Relaxed surfaces of Ba2AuO4 (I4/mmm)

Miller indices refer to the conventional cell with roughly a = 4.1 Å, c = 13.3 Å. A slab's termination, or an adsorbate's site, needn't be the most stable one. Unless it was free, the lattice is the bulk crystal's, which may come from another functional.

A (110) slab (4 Au, 8 Ba and 16 O atoms), relaxed in r2SCAN:
28
Lattice="5.9337 0 0 -2.9669 6.5113 0 0 0 27.6674" pbc="T T F"
O 4.491 0 8.248
Ba 3.163 1.905 9.367
Ba 0.197 4.606 9.367
Au 0.082 0 9.472
O 0.079 2.036 9.571
O 3.045 4.475 9.571
O 1.793 0 10.636
O 4.369 0 11.144
Ba -0.096 1.921 12.318
Ba 2.871 4.59 12.318
Au 2.846 0 12.399
O 2.865 2.033 12.388
O -0.102 4.478 12.388
O 1.099 0 13.645
O 4.066 0 14.022
Au 5.813 0 15.268
Ba 2.871 1.921 15.349
O -0.102 2.033 15.28
O 2.865 4.478 15.28
Ba -0.096 4.59 15.349
O 1.402 0 16.523
O 4.76 0 17.031
O 3.045 2.036 18.096
O 0.079 4.475 18.096
Au 3.049 0 18.195
Ba 0.197 1.905 18.301
Ba 3.163 4.606 18.301
O 1.524 0 19.42

A (110) slab (4 Au, 8 Ba and 16 O atoms), relaxed in r2SCAN with the first 14 atoms held:
28
Lattice="5.9337 0 0 -2.9669 6.5113 0 0 0 26.184" pbc="T T F"
O 1.483 0 10.867
O 4.45 0 10.867
Au 2.967 0 12.35
Ba 0 1.858 12.35
O 2.967 2.043 12.35
O 0 4.468 12.35
Ba 2.967 4.653 12.35
O 1.483 0 13.834
O 4.45 0 13.834
Au 0 0 15.317
Ba 2.967 1.858 15.317
O 0 2.043 15.317
O 2.967 4.468 15.317
Ba 0 4.653 15.317
O 1.52 0 8.153
O 4.414 0 8.153
Au 0 0 9.309
Ba 2.967 1.891 9.294
Ba 0 4.621 9.294
O 0 2.023 9.488
O 2.967 4.488 9.488
O 1.39 0 16.762
O 4.544 0 16.762
Ba 0 1.938 18.138
Ba 2.967 4.573 18.138
O 2.967 2.057 18.307
O 0 4.454 18.307
Au 2.967 0 18.464

A (001) slab (2 Au, 4 Ba and 8 O atoms), relaxed in r2SCAN:
14
Lattice="4.1958 0 0 0 4.1958 0 0 0 26.3973" pbc="T T F"
O 0 0 7.908
Ba 2.098 2.098 8.091
Au 0 0 9.937
O 2.098 0 9.903
O 0 2.098 9.903
Ba 2.098 2.098 11.804
O 0 0 11.997
O 2.098 2.098 14.401
Ba 0 0 14.593
O 2.098 0 16.494
O 0 2.098 16.494
Au 2.098 2.098 16.46
Ba 0 0 18.306
O 2.098 2.098 18.489
